Relaxed structures: Na4H3F

Films of Na4H3F with (110) faces were cut to different thicknesses. Each has the bulk's composition, and bare surfaces. Indices refer to the conventional cell of the ordered crystal (P4/mmm). On the cubic axes of the simpler crystal in which H and F aren't told apart, (110) is of the type {100}. The in-plane lattice was held at the bulk's, and all atoms relaxed.

The (110) surface of Na4H3F (P4/mmm), 4.7 Å film, relaxed in PBEsol (Quantum ESPRESSO):
16
Lattice="9.494 0 0 0 4.7483 0 0 0 15.3699" pbc="T T F"
H 0 0 6.483
Na 2.428 0 6.491
F 4.747 0 6.528
Na 7.066 0 6.491
Na 0 2.374 6.503
H 2.4 2.374 6.462
Na 4.747 2.374 6.539
H 7.094 2.374 6.462
Na 4.747 0 8.831
F 4.747 2.374 8.841
Na 0 0 8.867
H 2.4 0 8.908
H 7.094 0 8.908
H 0 2.374 8.887
Na 2.428 2.374 8.879
Na 7.066 2.374 8.879

The (110) surface of Na4H3F (P4/mmm), 7.1 Å film, relaxed in PBEsol (Quantum ESPRESSO):
24
Lattice="9.494 0 0 0 4.7483 0 0 0 17.7398" pbc="T T F"
H 0 0 6.455
Na 2.43 0 6.482
Na 7.064 0 6.482
Na 0 2.374 6.476
H 2.405 2.374 6.453
H 7.089 2.374 6.453
F 4.747 0 6.55
Na 4.747 2.374 6.554
Na 0 0 8.87
H 2.378 0 8.87
Na 4.747 0 8.87
H 7.116 0 8.87
H 0 2.374 8.87
Na 2.399 2.374 8.87
F 4.747 2.374 8.87
Na 7.095 2.374 8.87
F 4.747 0 11.189
Na 4.747 2.374 11.186
H 0 0 11.285
Na 2.43 0 11.258
Na 7.064 0 11.258
Na 0 2.374 11.264
H 2.405 2.374 11.286
H 7.089 2.374 11.286

The (110) surface of Na4H3F (P4/mmm), 9.5 Å film, relaxed in PBEsol (Quantum ESPRESSO):
32
Lattice="9.494 0 0 0 4.7483 0 0 0 20.1097" pbc="T T F"
H 0 0 6.438
H 2.409 2.374 6.447
H 7.085 2.374 6.447
Na 2.433 0 6.475
Na 7.061 0 6.475
Na 0 2.374 6.46
F 4.747 0 6.56
Na 4.747 2.374 6.564
Na 0 0 8.846
H 0 2.374 8.847
H 2.38 0 8.862
Na 4.747 0 8.881
H 7.114 0 8.862
Na 2.4 2.374 8.862
F 4.747 2.374 8.887
Na 7.094 2.374 8.862
Na 2.4 0 11.247
F 4.747 0 11.223
Na 7.094 0 11.247
H 2.38 2.374 11.247
Na 4.747 2.374 11.229
H 7.114 2.374 11.247
H 0 0 11.263
Na 0 2.374 11.264
Na 4.747 0 13.545
Na 0 0 13.649
Na 2.433 2.374 13.635
F 4.747 2.374 13.55
Na 7.061 2.374 13.635
H 2.409 0 13.663
H 7.085 0 13.663
H 0 2.374 13.672

The (110) surface of Na4H3F (P4/mmm), 11.8 Å film, relaxed in PBEsol (Quantum ESPRESSO):
40
Lattice="9.494 0 0 0 4.7483 0 0 0 22.4796" pbc="T T F"
H 0 0 6.431
H 2.41 2.374 6.444
H 7.084 2.374 6.444
Na 2.435 0 6.472
Na 7.059 0 6.472
Na 0 2.374 6.454
F 4.747 0 6.561
Na 4.747 2.374 6.565
Na 0 0 8.837
H 0 2.374 8.836
H 2.383 0 8.858
Na 4.747 0 8.886
H 7.111 0 8.858
Na 2.401 2.374 8.858
F 4.747 2.374 8.891
Na 7.093 2.374 8.858
H 0 0 11.24
Na 2.402 0 11.24
F 4.747 0 11.24
Na 7.092 0 11.24
Na 0 2.374 11.24
H 2.384 2.374 11.24
Na 4.747 2.374 11.24
H 7.11 2.374 11.24
Na 0 0 13.642
H 2.383 0 13.622
Na 4.747 0 13.593
H 7.111 0 13.622
H 0 2.374 13.644
Na 2.401 2.374 13.622
F 4.747 2.374 13.588
Na 7.093 2.374 13.622
F 4.747 0 15.918
Na 4.747 2.374 15.914
H 0 0 16.048
Na 2.435 0 16.008
Na 7.059 0 16.008
Na 0 2.374 16.025
H 2.41 2.374 16.036
H 7.084 2.374 16.036
